Relaxed structures: LaNiAu2

Films of LaNiAu2 with (001) faces were cut to different thicknesses. Each has the bulk's composition, and bare surfaces. Indices refer to the conventional cell of the ordered crystal (Cmcm). The in-plane lattice was held at the bulk's, and all atoms relaxed.

The (001) surface of LaNiAu2 (Cmcm), 3.7 Å film, relaxed in r2SCAN:
4
Lattice="4.2208 0 0 -2.1104 4.9539 0 0 0 15.8943" pbc="T T F"
Au 2.11 1.553 6.497
Ni 0 1.936 7.947
La 2.11 4.387 7.947
Au 2.11 1.553 9.397

The (001) surface of LaNiAu2 (Cmcm), 3.7 Å film, relaxed in PBEsol:
4
Lattice="4.1842 0 0 -2.0921 4.8786 0 0 0 15.8943" pbc="T T F"
Au 2.092 1.502 6.515
Ni 0 1.996 7.947
La 2.092 4.286 7.947
Au 2.092 1.502 9.38

The (001) surface of LaNiAu2 (Cmcm), 3.7 Å film, relaxed in r2SCAN+rVV10:
4
Lattice="4.2002 0 0 -2.1001 4.9224 0 0 0 15.8943" pbc="T T F"
Au 2.1 1.529 6.502
Ni 0 1.97 7.947
La 2.1 4.342 7.947
Au 2.1 1.529 9.393

The (001) surface of LaNiAu2 (Cmcm), 7.5 Å film, relaxed in r2SCAN:
8
Lattice="4.2208 0 0 -2.1104 4.9539 0 0 0 19.6327" pbc="T T F"
Au 2.11 1.467 6.619
La 2.11 4.279 7.889
Ni 0 2.071 7.951
Au 2.11 1.419 9.517
Au 0 3.535 10.116
La 0 0.675 11.743
Ni 2.11 2.883 11.682
Au 0 3.487 13.014

The (001) surface of LaNiAu2 (Cmcm), 7.5 Å film, relaxed in PBEsol:
8
Lattice="4.1842 0 0 -2.0921 4.8786 0 0 0 19.6327" pbc="T T F"
Au 2.092 1.453 6.634
La 2.092 4.228 7.914
Ni 0 2.076 7.955
Au 2.092 1.399 9.499
Au 0 3.48 10.133
La 0 0.651 11.719
Ni 2.092 2.803 11.678
Au 0 3.426 12.998

The (001) surface of LaNiAu2 (Cmcm), 7.5 Å film, relaxed in r2SCAN+rVV10:
8
Lattice="4.2002 0 0 -2.1001 4.9224 0 0 0 19.6327" pbc="T T F"
Au 2.1 1.456 6.622
La 2.1 4.255 7.894
Ni 0 2.07 7.954
Au 2.1 1.41 9.511
Au 0 3.512 10.121
La 0 0.667 11.738
Ni 2.1 2.852 11.679
Au 0 3.466 13.011

The (001) surface of LaNiAu2 (Cmcm), 11.2 Å film, relaxed in r2SCAN:
12
Lattice="4.2208 0 0 -2.1104 4.9539 0 0 0 23.371" pbc="T T F"
Au 2.11 1.514 6.566
Ni 0 2.18 7.926
La 2.11 4.301 7.881
Au 2.11 1.406 9.436
Au 0 3.502 10.208
La 0 0.616 11.686
Ni 2.11 2.822 11.686
Au 0 3.502 13.163
Au 2.11 1.406 13.935
Ni 0 2.18 15.445
La 2.11 4.301 15.49
Au 2.11 1.514 16.805

The (001) surface of LaNiAu2 (Cmcm), 11.2 Å film, relaxed in PBEsol:
12
Lattice="4.1842 0 0 -2.0921 4.8786 0 0 0 23.371" pbc="T T F"
Au 2.092 1.494 6.6
La 2.092 4.247 7.92
Ni 0 2.154 7.95
Au 2.092 1.383 9.446
Au 0 3.449 10.223
La 0 0.598 11.686
Ni 2.092 2.749 11.686
Au 0 3.449 13.148
Au 2.092 1.383 13.925
Ni 0 2.154 15.421
La 2.092 4.247 15.451
Au 2.092 1.494 16.771

The (001) surface of LaNiAu2 (Cmcm), 11.2 Å film, relaxed in r2SCAN+rVV10:
12
Lattice="4.2002 0 0 -2.1001 4.9224 0 0 0 23.371" pbc="T T F"
Au 2.1 1.499 6.58
Ni 0 2.171 7.939
La 2.1 4.277 7.893
Au 2.1 1.398 9.445
Au 0 3.481 10.215
La 0 0.609 11.686
Ni 2.1 2.796 11.686
Au 0 3.481 13.156
Au 2.1 1.398 13.926
Ni 0 2.171 15.432
La 2.1 4.277 15.478
Au 2.1 1.499 16.791
